Relaxed structures: amorphous As28Ge8Te40Se24

A learned potential made each cell by melting and quenching, and DFT then relaxed it at 0 K.

A cell of the glass, with its volume free (28 As, 8 Ge, 24 Se and 40 Te atoms), relaxed in r2SCAN+rVV10:
100
Lattice="14.7297 0 0 0 14.7297 0 0 0 14.7297" pbc="T T T"
Se 0.704 4.315 0.014
Te 2.457 13.655 0.07
Te 11.764 14.633 0.223
Te 9.707 11.61 0.683
As 6.155 0.174 0.92
Te 5.891 5.981 0.934
As 14.078 0.991 1.04
Se 6.193 9.798 0.987
Te 2.727 8.746 1.2
Se 6.788 2.5 1.254
Se 9.603 4.97 1.328
As 0.3 13.416 1.545
As 14.643 5.374 1.989
Te 3.393 3.679 2.189
Te 11.828 8.754 2.399
As 12.625 4.044 2.546
Te 3.363 1.008 3.002
Se 9.311 8.333 2.954
Te 9.827 0.905 3.062
Te 7.187 13.688 3.052
As 12.272 11.3 3.264
Te 4.547 12.421 3.427
Te 13.744 1.801 3.522
As 9.284 5.935 3.475
Te 6.648 6.378 3.558
As 1.33 4.263 3.688
Te 0.858 13.528 4.109
As 13.614 7.401 4.221
Te 2.106 6.688 4.416
As 11.505 13.918 4.437
Se 12.554 5.278 4.704
Te 14.4 11.014 4.816
Se 10.424 11.75 4.758
Te 6.616 2.966 5.061
Te 9.303 2.485 5.301
Te 7.002 9.869 5.563
Te 3.269 1.49 5.731
Ge 4.836 11.309 5.761
As 5.739 0.739 6.135
Te 2.799 9.702 6.132
Te 3.781 5.497 6.269
As 10.236 7.512 6.528
Te 13.129 8.48 6.487
Se 11.843 0.047 6.657
Te 7.738 6.49 6.74
Se 8.299 13.274 6.878
Te 0.121 3.455 7.2
As 4.499 7.998 7.288
As 10.231 9.76 7.728
As 4.903 12.799 7.82
As 8.444 4.235 7.958
Ge 7.747 10.02 8.052
Ge 10.11 14.07 8.193
As 2.036 4.822 8.348
Te 0.908 1.067 8.383
Te 1.034 7.243 8.44
As 11.292 6.516 8.601
Te 5.791 1.18 8.731
As 7.12 12.378 8.795
Te 6.037 3.887 9.157
Te 14.483 10.71 9.244
Se 3.411 7.656 9.404
Te 6.803 7.976 9.48
Se 9.342 1.152 9.584
Se 9.567 5.28 9.788
Se 10.932 8.645 9.763
Te 3.869 11.531 9.863
Se 12.546 2.898 10.124
Te 10.496 12.283 10.072
Te 1.409 12.718 10.215
Ge 14.698 2.023 10.633
Ge 3.682 2.921 11.003
Se 12.374 13.775 10.971
Ge 11.218 1.163 11.072
Se 1.315 3.83 11.339
As 13.887 7.206 11.337
As 6.123 9.574 11.468
As 13.585 9.683 11.525
Se 3.388 0.503 11.646
Se 7.004 1.235 12.297
Te 1.605 7.197 12.325
Se 8.331 9.383 12.437
Se 14.532 0.507 12.47
Se 4.956 7.903 12.746
Se 8.063 4.747 12.879
Te 11.221 10.54 13.139
Se 6.365 12.616 13.08
As 0.613 10.396 13.156
Se 4.269 3.849 13.264
As 1.984 1.159 13.441
Te 12.254 6.926 13.456
Te 10.477 1.887 13.57
Ge 6.47 3.1 13.684
Te 13.058 4.269 13.742
As 7.869 14.355 13.901
As 4.347 9.796 14.171
Ge 7.607 10.88 14.153
As 0.602 8.31 14.46
As 8.27 6.409 14.608
Te 13.438 11.479 14.622

A cell of the glass, with its volume free (28 As, 8 Ge, 24 Se and 40 Te atoms), relaxed in r2SCAN+rVV10:
100
Lattice="14.7423 0 0 0 14.7423 0 0 0 14.7423" pbc="T T T"
As 7.513 4.823 0.125
As 2.523 9.155 0.092
Te 10.292 2.156 0.559
Ge 11.876 13.265 0.577
Se 14.275 3.715 0.733
Te 0.573 7.563 0.862
As 7.448 10.471 0.902
As 6.102 2.989 1.031
Te 3.039 1.056 1.082
Se 13.422 0.258 1.163
Te 4.088 7.354 1.295
Se 1.237 12.28 1.333
Te 12.247 10.747 1.589
Se 9.889 13.49 1.891
Te 5.137 12.862 2.345
As 1.374 14.361 2.596
Te 9.848 5.656 2.694
Se 8.684 9.457 2.682
Te 7.828 2.062 2.793
As 2.689 3.127 2.805
As 13.319 3.487 2.917
Ge 14.357 11.542 2.977
Te 4.813 10.277 3.275
Se 13.759 5.773 3.54
Se 6.298 5.611 3.631
Se 0.578 9.658 4.014
Ge 10.967 13.567 4.08
As 8.221 4.296 4.221
Te 0.605 2.364 4.251
As 7.768 12.258 4.265
Te 3.348 13.736 4.282
Ge 11.627 6.043 4.533
As 7.106 9.873 4.509
Te 13.526 13.441 4.63
Te 4.314 2.368 4.75
Se 10.318 0.977 4.965
Se 11.668 8.365 5.051
Te 2.777 6.036 5.183
As 5.041 4.775 5.567
Te 9.961 11.781 5.654
As 13.995 8.582 5.78
Te 6.66 13.949 5.937
Se 11.298 4.504 6.334
Te 3.026 8.678 6.562
As 9.021 0.057 6.809
As 5.545 8.016 6.934
Te 1.063 4.119 7.009
Se 13.472 10.492 7.116
Te 1.209 12.741 7.157
Se 6.367 10.213 7.454
Te 7.951 2.389 7.553
Te 3.865 11.435 7.582
Te 8.887 7.668 7.654
Te 2.685 0.292 7.835
Te 13.849 2.07 7.855
Ge 10.951 6.149 8.064
As 13.22 7.074 8.323
Te 12.067 13.485 8.719
Se 5.282 7.047 9.125
As 7.478 6.016 9.235
As 6.873 0.794 9.325
As 13.023 9.315 9.345
As 0.86 1.138 9.51
Te 1.576 5.311 9.522
Te 11.076 1.16 9.573
Se 0.738 9.332 9.697
Se 10.43 4.705 9.903
Te 3.979 3.063 10.086
As 13.796 5.414 10.083
Te 14.591 13.363 10.117
Se 7.896 10.445 10.204
As 3.947 11.006 10.226
As 6.207 12.166 10.341
Te 8.907 0.193 10.993
As 6.427 2.587 10.958
Te 3.007 13.321 11.142
Se 7.883 6.946 11.437
Se 11.24 8.527 11.361
Ge 10.235 6.454 11.551
Ge 0.807 8.584 11.914
As 8.997 11.441 12.105
Se 13.851 1.881 12.3
As 5.387 0.873 12.484
Te 14.31 6.364 12.519
Se 3.083 8.497 12.575
Te 3.076 2.281 12.684
Te 11.762 13.227 12.727
As 14.201 14.27 12.682
Te 5.701 5.362 12.975
Te 6.651 12.388 12.966
Se 14.552 10.364 13.21
As 9.148 3.601 13.423
Se 10.803 5.38 13.593
Te 3.479 12.781 13.805
Te 9.236 9.513 13.912
Ge 12.784 2.12 14.442
Se 6.764 1.053 14.465
Te 3.397 4.948 14.472
Te 6.442 8.33 14.509
As 13.287 8.842 14.524

A cell of the glass, with its volume free (28 As, 8 Ge, 24 Se and 40 Te atoms), relaxed in r2SCAN+rVV10:
100
Lattice="14.7959 0 0 0 14.7959 0 0 0 14.7959" pbc="T T T"
As 12.352 0.063 0.045
Te 0.567 5.715 0.063
Te 1.743 1.811 0.361
As 6.503 5.425 0.392
Se 12.907 8.959 0.493
Te 5.635 1.399 0.567
Te 6.843 7.944 0.708
Se 3.179 10.057 0.986
As 9.947 6.336 1.308
Se 12.14 12.821 1.33
As 3.554 7.723 1.499
Se 11.406 1.549 1.619
Ge 9.257 0.508 1.854
As 10.934 8.654 1.91
Te 14.791 3.108 2.027
Se 6.003 12.519 2.085
Ge 3.604 1.766 2.172
Te 7.638 2.527 2.242
Te 8.009 10.938 2.305
Se 11.643 5.029 2.46
Te 2.286 12.894 2.457
Te 1.319 7.202 2.925
As 4.207 11.128 2.914
Se 3.919 4.005 3.001
Ge 1.689 4.629 3.427
Se 8.512 6.174 3.4
Te 5.333 7.707 3.393
As 13.512 10.372 3.385
As 12.697 7.977 3.57
Ge 11.594 13.522 3.577
Se 9.275 14.078 3.865
Te 2.901 0.165 4.137
Se 9.86 2.661 4.342
As 10.327 5.088 4.495
Te 13.414 0.264 4.709
Te 7.623 9.81 4.79
Te 6.293 1.532 4.901
Te 11.57 11.276 4.859
Te 0.74 10.528 5.015
Se 13.45 4.435 5.435
Te 3.493 7.694 5.732
Te 11.275 7.959 5.8
Te 1.115 4.058 5.91
As 8.389 2.436 6.231
Te 4.613 11.398 6.411
Se 7.065 6.932 6.705
Ge 13.04 6.333 6.896
Te 8.713 11.069 7.045
Se 4.935 0.771 7.135
Se 9.466 0.47 7.204
As 14.266 9.974 7.194
Te 13.155 13.811 7.156
Te 2.441 12.856 7.338
Te 6.731 13.054 7.279
As 5.121 8.02 7.756
As 10.586 3.938 7.868
Te 0.282 7.562 7.905
As 8.819 7.197 8.323
As 13.131 1.303 8.489
As 0.948 11.233 8.828
As 5.893 2.14 8.871
Se 12.302 5.252 8.928
As 10.641 1.68 8.981
Te 4.699 5.674 8.982
Te 1.66 1.985 9.069
Te 8.545 4.722 9.351
Se 2.488 9.486 9.383
As 11.66 9.512 9.553
Se 7.652 8.28 10.117
As 11.92 11.96 10.178
As 3.978 13.941 10.235
Te 2.34 5.967 10.333
Te 7.183 0.59 10.545
As 5.099 11.682 10.484
Te 9.309 12.187 10.452
Te 3.905 2.568 10.609
Se 13.353 0.475 10.742
Ge 9.535 9.615 10.827
Te 13.23 8.271 11.144
As 0.906 0.918 11.337
Se 1.909 13.479 11.404
As 3.206 10.477 11.51
As 11.004 3.255 11.758
Te 9.916 5.651 11.953
As 5.218 0.007 12.229
Te 5.019 8.717 12.185
Te 14.766 4.256 12.472
Te 6.755 4.984 12.597
Ge 3.226 6.918 12.593
Te 12.841 11.986 12.643
Te 5.967 12.328 12.883
Ge 12.089 9.536 13.144
Se 9.452 2.154 13.23
Se 9.734 9.13 13.173
As 10.368 14.698 13.221
Se 1.303 7.879 13.619
As 12.513 3.729 13.701
Te 4.172 4.804 13.896
Se 11.736 5.99 13.962
Se 8.699 13.952 14.747

A cell of the glass, with its volume free (28 As, 8 Ge, 24 Se and 40 Te atoms), relaxed in r2SCAN+rVV10:
100
Lattice="14.6877 0 0 0 14.6877 0 0 0 14.6877" pbc="T T T"
Te 10.251 5.089 0.21
Te 4.439 11.339 0.168
Te 0.289 7.638 0.28
Te 12.992 4.178 0.439
Te 9.745 0.627 0.565
Se 4.483 3.434 1.023
Te 4.817 7.696 1.209
Se 1.015 2.049 1.357
Te 6.89 14.194 2.24
Ge 2.606 3.56 2.342
Se 1.673 9.765 2.28
Se 4.333 14.243 2.493
Se 1.423 5.635 2.737
Te 8.923 8.02 2.846
Te 12.489 8.936 2.941
As 14.05 12.02 2.945
Te 8.907 3.993 3.095
Te 7.033 11.572 3.056
Te 12.317 1.52 3.158
As 3.742 9.017 3.263
Te 12.52 6.248 3.551
Se 11.748 12.239 3.627
Se 5.139 5.527 4.01
Ge 3.085 6.758 4.081
As 0.024 9.87 4.11
As 0.539 13.882 4.237
As 9.957 6.122 4.316
Se 2.543 2.588 4.543
Se 6.333 2.029 4.67
Ge 11.956 14.255 4.84
As 4.191 14.17 4.92
Te 7.324 8.696 5.004
Se 2.372 12.525 5.016
Ge 4.558 3.54 5.236
Te 12.19 3.194 5.394
As 8.017 3.531 5.502
Te 6.1 12.481 5.644
Se 9.929 14.493 6.039
Ge 2.542 9.661 6.226
Se 13.874 14.076 6.227
Ge 9.962 2.184 6.329
Te 8.967 10.402 6.454
Te 2.204 6.79 6.597
As 6.035 5.819 7.09
Te 10.748 8.031 7.139
Se 4.967 9.467 7.087
Te 12.557 10.139 7.129
Te 12.846 5.983 7.302
Se 4.462 4.032 7.554
Te 0.288 3.026 7.883
Te 2.35 1.217 8.044
Se 6.794 1.463 8.098
As 4.323 7.418 8.124
As 14.491 8.659 8.102
Te 4.541 13.37 8.22
Se 1.394 10.454 8.259
Se 10.37 2.801 8.627
Se 7.552 5.511 8.991
Ge 8.084 3.162 9.154
As 12.21 12.948 9.209
Te 7.25 10.445 9.366
Te 1.071 4.988 9.719
Se 9.838 13.448 9.683
As 6.489 14.287 9.678
As 13.224 5.667 9.892
Te 1.369 13.986 9.934
Te 13.578 0.27 10.428
Te 13.798 8.164 10.653
As 11.183 9.845 10.795
Te 4.957 10.995 10.943
As 9.181 11.484 10.883
Te 4.765 5.653 11.094
Se 12.677 11.687 11.171
Te 5.04 1.003 11.341
Se 10.205 6.415 11.252
Se 11.758 2.788 11.682
Te 7.908 2.848 11.822
As 7.999 7.234 11.957
Te 1.525 10.575 12.007
Te 1.965 2.701 12.319
As 2.662 6.626 12.288
Ge 10.101 4.336 12.428
As 5.726 4.023 12.944
As 2.995 12.553 12.992
As 8.645 14.448 13.008
As 5.42 9.594 13.138
As 14.28 5.718 13.279
As 11.038 9.276 13.279
As 8.43 11.981 13.296
As 13.331 2.135 13.4
Se 8.668 8.909 13.558
As 1.889 4.843 13.838
Te 6.179 0.103 13.877
As 3.281 8.557 13.886
Te 14.258 10.136 13.935
Te 7.264 5.872 14.128
Se 10.607 11.461 14.235
As 2.68 1.254 14.496
Te 1.174 13.663 14.53
Te 12.315 14.655 14.551

A cell of the glass, with its volume free (28 As, 8 Ge, 24 Se and 40 Te atoms), relaxed in r2SCAN+rVV10:
100
Lattice="14.7595 0 0 0 14.7595 0 0 0 14.7595" pbc="T T T"
Te 11.002 8.901 0.016
As 6.836 14.498 0.182
As 13.453 0.998 0.359
Se 8.512 12.89 0.758
Te 3.787 9.693 0.969
Ge 13.271 12.104 1.179
Te 14.674 10.046 1.715
Se 4.089 13.763 1.694
Se 14.559 14.078 1.662
As 10.115 2.834 1.828
As 2.349 11.807 1.805
As 10.332 14.142 1.774
Te 7.536 1.803 1.958
Se 8.928 4.939 2.091
Te 0.4 6.218 2.541
As 3.875 6.179 2.539
Te 9.929 8.78 2.547
Se 11.342 12.161 2.603
Te 4.327 3.665 2.881
As 10.777 6.328 2.859
Te 6.367 10.901 3.025
Te 0.76 2.888 3.059
Te 12.999 4.044 3.628
Te 6.125 7.079 3.65
As 4.745 12.996 3.84
Te 10.954 2.193 4.223
As 2.158 6.749 4.347
As 4.669 9.282 4.285
Se 2.764 11.713 4.285
Te 7.482 0.814 4.514
Te 0.809 0.632 4.656
Te 8.417 11.663 5.032
Se 10.127 6.182 5.184
As 13.09 7.746 5.229
As 4.766 3.635 5.535
Te 12.46 13.462 5.711
Te 7.375 3.359 5.821
As 10.776 8.431 5.856
Se 14.413 9.656 5.948
Te 1.532 4.843 6.034
As 4.736 6.046 6.198
As 7.751 9.326 6.174
Te 4.11 0.412 6.627
Se 5.353 9.654 6.551
As 1.759 1.565 6.913
Te 10.68 11.666 7.11
Te 7.088 6.185 7.351
As 13.301 6.453 7.365
Te 13.013 2.48 7.517
Ge 13.404 14.665 7.776
Te 2.275 10.88 7.918
Ge 14.634 8.432 7.989
Se 1.009 14.298 8.077
Se 9.313 0.66 8.235
Te 3.442 5.182 8.379
Te 11.056 7.698 8.354
Se 2.246 8.39 8.433
Te 8.481 9.887 8.6
Se 9.725 4.29 8.795
Ge 10.899 2.264 9.034
Te 5.921 12.378 9.025
Ge 10.331 13.443 9.047
Ge 4.609 14.699 9.147
As 13.32 9.944 9.514
Se 5.999 1.825 9.586
Te 6 5.518 9.894
Te 0.534 11.659 9.9
Se 12.507 13.921 9.852
Te 2.148 2.697 10.441
Se 12.577 5.421 10.573
As 2.648 0.127 10.741
As 9.022 4.527 11.129
As 7.176 13.35 11.142
Te 9.514 12.159 11.166
Se 11.619 1.948 11.294
Se 1.483 6.236 11.663
Te 9.58 7.023 11.75
Se 13.427 9.103 11.813
As 3.762 11.656 11.786
Ge 5.725 1.855 11.928
Se 3.452 9.312 11.899
Ge 13.953 6.786 11.958
As 11.27 4.137 12.179
As 7.295 8.174 12.205
As 0.319 3.069 12.381
Te 4.806 4.224 12.567
Se 4.114 0.274 12.69
Te 0.03 0.531 12.907
Te 8.037 1.311 13.091
Te 6.099 11.928 13.158
Te 1.846 12.129 13.596
Te 8.663 9.981 13.659
As 1.912 9.486 13.832
Se 12.354 12.426 13.756
Te 7.05 4.634 14.215
As 1.43 6.006 14.189
Se 13.785 6.375 14.289
As 11.442 14.531 14.3
Se 1.56 3.586 14.379
Te 6.384 7.245 14.543

A cell of the glass, with its volume free (28 As, 8 Ge, 24 Se and 40 Te atoms), relaxed in r2SCAN+rVV10:
100
Lattice="14.7911 0 0 0 14.7911 0 0 0 14.7911" pbc="T T T"
As 6.443 2.581 0.069
Te 0.446 6.896 0.351
Ge 5.271 4.706 0.558
As 9.539 0.348 0.805
As 8.468 12.884 0.832
As 1.7 9.276 0.997
Se 14.185 14.11 1.027
Se 3.794 8.13 1.161
Te 10.016 8.935 1.442
Te 4.78 13.965 1.494
Te 2.941 4.028 1.636
Se 13.454 10.41 1.623
Se 6.652 6.251 1.691
As 12.048 5.772 1.754
Te 5.309 9.978 2.073
As 10.424 11.911 2.115
Se 11.332 14.312 2.164
Te 9.865 4.219 2.326
As 0.153 0.903 2.705
As 7.015 13.348 2.787
Te 12.582 2.108 3.088
As 13.846 8.52 3.063
As 11.444 7.702 3.282
Te 13.735 4.686 3.424
Te 3.887 1.589 3.547
Te 7.623 1.021 3.708
As 6.469 5.173 3.842
Se 2.766 5.345 3.852
As 8.784 5.933 4.303
Te 1.997 9.953 4.346
Se 0.288 13.857 4.255
Te 9.024 11.6 4.35
Se 14.253 9.987 4.935
Te 9.848 0.549 5.21
Te 5.189 7.075 5.166
Ge 3.075 3.414 5.287
Te 4.106 14.53 5.658
Ge 1.531 0.054 6.028
Se 9.313 4.269 5.968
Te 10.958 10.421 5.958
Te 0.742 2.55 6.112
Te 7.51 8.125 6.366
Se 12.378 12.472 6.391
Te 6.798 10.833 6.648
Se 1.305 6.701 6.715
As 8.059 14.306 6.826
Te 2.898 10.452 6.869
As 6.84 1.643 7.329
Se 12.75 4.79 7.326
As 11.132 6.62 7.304
Te 4.441 4.161 7.4
Se 12.525 1.067 7.618
As 7.996 4.951 7.928
Ge 2.532 8.186 8.124
Te 1.112 13.472 8.186
Ge 11.517 13.75 8.214
Ge 14.332 6.266 8.286
Te 12.777 8.306 8.576
As 5.344 0.256 8.717
Se 9.262 13.815 8.889
Te 3.47 2.11 8.972
Se 8.148 2.802 9.014
Ge 14.083 0.202 9.208
As 9.845 5.98 9.312
Te 4.687 7.267 9.323
Te 6.676 11.525 9.276
Te 8.833 8.407 9.372
Se 1.068 8.922 9.892
Te 4.059 11.347 10.148
Se 0.342 5.227 10.265
Se 12.628 13.442 10.331
Se 0.266 1.786 10.657
Te 6.687 0.251 11.043
Te 10.739 9.486 11.086
Te 11.308 3.077 11.198
As 4.111 8.957 11.304
As 1.516 7.06 11.372
Te 4.27 3.991 11.754
As 12.327 5.419 11.965
Te 4.305 14.75 12.316
As 14.216 0.738 12.647
Te 6.368 9.371 12.571
Te 0.484 13.014 12.655
Te 7.092 6.673 12.892
As 14.666 8.166 12.917
Te 9.133 10.979 12.9
Se 7.79 3.574 13.137
Se 10.236 0.215 13.268
As 4.592 6.015 13.396
Se 10.458 6.133 13.393
Se 1.558 9.872 13.437
As 11.697 2.161 13.595
As 4.256 2.21 13.696
Te 13.952 4.395 13.738
Te 11.681 11.753 13.744
Se 1.294 1.6 13.922
Ge 9.891 3.975 14.307
As 12.194 9.33 14.703
Te 5.091 11.69 14.676
As 1.584 14.104 14.786
